Relaxed surfaces of Ho3Ni6Ga2 (Im-3m)

Miller indices refer to the conventional cell with roughly a = 8.9 Å. A slab's termination, or an adsorbate's site, needn't be the most stable one. Unless it was free, the lattice is the bulk crystal's, which may come from another functional.

A (110) slab (8 Ga, 12 Ho and 24 Ni atoms), relaxed in r2SCAN with the first 15 atoms held:
44
Lattice="7.6142 0 0 -2.5381 7.1787 0 0 0 25.9532" pbc="T T F"
Ga 1.269 1.795 10.778
Ga 3.807 5.384 10.778
Ni 0 0 11.85
Ni 5.076 0.03 11.797
Ni 6.74 2.383 11.797
Ni -1.664 4.796 11.797
Ni 0 7.148 11.797
Ho 4.025 2.538 12.066
Ho 1.051 4.641 12.066
Ga 3.807 0 13.887
Ni 5.951 1.176 13.887
Ho 1.051 1.487 13.887
Ga -1.269 3.589 13.887
Ho 4.025 5.692 13.887
Ni -0.875 6.002 13.887
Ga 3.807 0 7.606
Ho 1.52 2.15 7.638
Ga -1.269 3.589 7.606
Ho 3.556 5.029 7.638
Ni 4.206 2.41 7.903
Ni 0.87 4.769 7.903
Ho 6.119 1.057 9.469
Ho -1.043 6.122 9.469
Ni 2.538 3.589 9.629
Ni 3.354 1.157 9.762
Ni -0.027 3.548 9.762
Ni 5.103 3.631 9.762
Ni 1.722 6.022 9.762
Ho 4.007 2.551 15.634
Ho 1.069 4.628 15.634
Ni 0 0 16.005
Ni 5.104 0.069 15.994
Ni 6.712 2.344 15.994
Ni -1.636 4.835 15.994
Ni -0.028 7.109 15.994
Ga 1.254 1.773 17.094
Ga 3.823 5.406 17.094
Ni 3.512 1.245 17.796
Ni 5.073 3.453 17.796
Ni 2.538 3.589 17.837
Ni 0.004 3.726 17.796
Ni 1.565 5.933 17.796
Ho 6.069 1.093 18.307
Ho -0.993 6.086 18.307

A (100) slab (12 Ga, 18 Ho and 36 Ni atoms), relaxed in r2SCAN with the first 22 atoms held:
66
Lattice="8.7921 0 0 0 8.7921 0 0 0 27.0875" pbc="T T F"
Ni 4.396 1.441 12.066
Ni 1.441 4.396 12.066
Ni 7.351 4.396 12.066
Ni 4.396 7.351 12.066
Ho 4.396 4.396 12.446
Ga 2.198 2.198 12.823
Ga 6.594 2.198 12.823
Ga 2.198 6.594 12.823
Ga 6.594 6.594 12.823
Ho 0 0 13.2
Ni 2.955 0 13.581
Ni 5.837 0 13.581
Ni 0 2.955 13.581
Ni 0 5.837 13.581
Ni 1.441 1.441 15.021
Ni 7.351 1.441 15.021
Ho 4.396 1.821 15.021
Ho 1.821 4.396 15.021
Ho 6.971 4.396 15.021
Ho 4.396 6.971 15.021
Ni 1.441 7.351 15.021
Ni 7.351 7.351 15.021
Ho 0 0 7.866
Ni 3.077 0 8.037
Ni 5.715 0 8.037
Ni 0 3.077 8.037
Ni 0 5.715 8.037
Ga 2.165 2.165 8.37
Ga 6.628 2.165 8.37
Ga 2.165 6.628 8.37
Ga 6.628 6.628 8.37
Ho 4.396 4.396 8.662
Ni 4.396 1.67 9.187
Ni 1.67 4.396 9.187
Ni 7.122 4.396 9.187
Ni 4.396 7.122 9.187
Ho 2.59 0 10.598
Ho 6.202 0 10.598
Ho 0 2.59 10.598
Ni 2.977 2.977 10.647
Ni 5.816 2.977 10.647
Ni 2.977 5.816 10.647
Ni 5.816 5.816 10.647
Ho 0 6.202 10.598
Ni 2.941 0 16.466
Ni 5.851 0 16.466
Ni 0 2.941 16.466
Ni 0 5.851 16.466
Ho 0 0 16.876
Ga 2.172 2.172 17.231
Ga 6.62 2.172 17.231
Ga 2.172 6.62 17.231
Ga 6.62 6.62 17.231
Ho 4.396 4.396 17.479
Ni 4.396 1.38 18.016
Ni 1.38 4.396 18.016
Ni 7.412 4.396 18.016
Ni 4.396 7.412 18.016
Ni 3.04 3.04 19.255
Ni 5.752 3.04 19.255
Ni 3.04 5.752 19.255
Ni 5.752 5.752 19.255
Ho 2.621 0 19.357
Ho 6.171 0 19.357
Ho 0 2.621 19.357
Ho 0 6.171 19.357

A (310) slab (16 Ga, 24 Ho and 48 Ni atoms), relaxed in r2SCAN with the first 36 atoms held:
88
Lattice="8.7921 0 0 -4.3961 13.9016 0 0 0 26.5081" pbc="T T F"
Ni 2.955 2.757 11.385
Ni 5.837 2.757 11.385
Ni 4.396 7.383 11.408
Ni 0 12.032 11.361
Ho 0 3.118 11.505
Ho 4.396 10.307 11.982
Ni 1.441 0.935 12.296
Ni 7.351 0.935 12.296
Ho 2.575 5.561 12.319
Ho 6.217 5.561 12.319
Ni -1.441 10.187 12.343
Ni 1.441 10.187 12.343
Ga -2.198 12.511 12.319
Ga 2.198 12.511 12.319
Ho 4.396 0.814 12.657
Ho 0 8.003 13.134
Ni 4.396 3.738 13.231
Ni 2.955 8.364 13.254
Ni 5.837 8.364 13.254
Ni 4.396 12.99 13.278
Ga 2.198 2.78 13.71
Ga 6.594 2.78 13.71
Ni 4.396 6.472 14.142
Ni 0 1.822 14.189
Ni -2.955 11.098 14.165
Ni 2.955 11.098 14.165
Ho 0 11.459 14.286
Ho 0 4.746 14.762
Ho 1.821 0 15.1
Ho 6.971 0 15.1
Ni 2.955 4.626 15.123
Ni 5.837 4.626 15.123
Ga -2.198 6.951 15.1
Ga 2.198 6.951 15.1
Ni -1.441 9.276 15.076
Ni 1.441 9.276 15.076
Ni 0 0.947 8.103
Ga -2.196 13.872 8.17
Ga 2.196 13.872 8.17
Ho 4.396 8.394 8.665
Ni -1.32 8.425 8.765
Ni 1.32 8.425 8.765
Ni 0 13.131 8.828
Ni 0 3.36 8.88
Ho 4.396 2.031 9.106
Ga 2.177 4.198 9.478
Ga 6.615 4.198 9.478
Ho -1.749 11.074 9.452
Ho 1.749 11.074 9.452
Ni 1.672 1.838 9.593
Ni 7.12 1.838 9.593
Ho 0 6.313 9.574
Ni 2.98 6.433 9.648
Ni 5.812 6.433 9.648
Ho 4.396 13.566 10.332
Ni 2.973 0.034 10.536
Ni 5.819 0.034 10.536
Ni 4.396 4.588 10.466
Ni 0 9.346 10.541
Ga -2.226 8.343 10.909
Ga 2.226 8.343 10.909
Ho 4.396 9.129 15.47
Ho 4.396 2.414 15.877
Ni 4.396 12.035 15.94
Ni 1.374 2.799 16.012
Ni 7.418 2.799 16.012
Ni 0 7.493 16.047
Ga -2.217 11.121 16.504
Ga 2.217 11.121 16.504
Ni -1.367 5.585 16.908
Ni 1.367 5.585 16.908
Ni 0 10.05 16.887
Ni 0 0.985 16.962
Ho 4.396 5.837 17.126
Ni 2.834 3.724 17.624
Ni 5.958 3.724 17.624
Ni -3.001 13.028 17.747
Ni 3.001 13.028 17.747
Ho 0 13.139 17.842
Ho -1.773 8.34 17.856
Ho 1.773 8.34 17.856
Ga 2.187 1.382 17.95
Ga 6.606 1.382 17.95
Ho 0 3.651 18.223
Ni 4.396 2.134 18.476
Ni -1.329 10.965 18.646
Ni 1.329 10.965 18.646
Ho 4.396 11.014 18.702

A (211) slab (12 Ga, 18 Ho and 36 Ni atoms), relaxed in r2SCAN with the first 25 atoms held:
66
Lattice="7.6142 0 0 0 12.434 0 0 0 27.595" pbc="T T F"
Ni 6.74 6.217 11.57
Ho 6.563 1.821 11.695
Ho 6.563 10.613 11.695
Ga 1.269 0 12.746
Ni 0 4.127 12.716
Ni 5.076 4.18 12.746
Ga 1.269 6.217 12.746
Ni 0 8.307 12.716
Ni 5.076 8.254 12.746
Ni 2.538 4.127 12.777
Ni 2.538 8.307 12.777
Ho 3.589 1.821 13.798
Ho 3.589 10.613 13.798
Ni 3.413 6.217 13.923
Ni 0.875 2.09 13.953
Ni 0.875 10.344 13.953
Ho 6.128 6.217 14.233
Ga 6.345 3.108 14.541
Ga 6.345 9.325 14.541
Ho 6.563 0 14.849
Ni 4.202 4.127 15.129
Ni 4.202 8.307 15.129
Ni 1.664 0 15.159
Ho 1.487 4.396 15.284
Ho 1.487 8.038 15.284
Ho 1.396 0 7.768
Ni 3.976 0 8.32
Ga 6.293 0 9.062
Ni 2.501 1.83 9.298
Ni 5.062 1.999 9.318
Ni 5.062 10.435 9.318
Ni 2.501 10.604 9.298
Ni 7.585 2.03 9.366
Ni 7.585 10.404 9.366
Ho 1.013 4.329 10.147
Ho 1.013 8.105 10.147
Ni 0.901 0 10.349
Ni 6.041 4.018 10.496
Ni 6.041 8.416 10.496
Ho 3.619 0 10.78
Ga 3.781 3.166 10.886
Ga 3.781 9.268 10.886
Ho 4.115 6.217 11.194
Ni 1.639 2.138 11.58
Ni 1.639 10.296 11.58
Ni 2.496 2.013 16.335
Ni 0.027 2.053 16.282
Ni 0.027 10.381 16.282
Ni 2.496 10.42 16.335
Ga 3.785 0 16.357
Ni 5.059 2.119 16.41
Ni 5.059 10.315 16.41
Ga 3.809 6.217 16.534
Ni 5.897 0 17.432
Ni 3.388 3.945 17.37
Ho 6.108 4.332 17.393
Ho 6.108 8.102 17.393
Ni 3.388 8.489 17.37
Ho 1.065 0 17.868
Ga 1.266 3.108 18.201
Ga 1.266 9.326 18.201
Ni 6.769 1.966 18.495
Ni 6.769 10.468 18.495
Ho 4.083 1.874 18.879
Ho 4.083 10.56 18.879
Ga 6.292 0 19.804
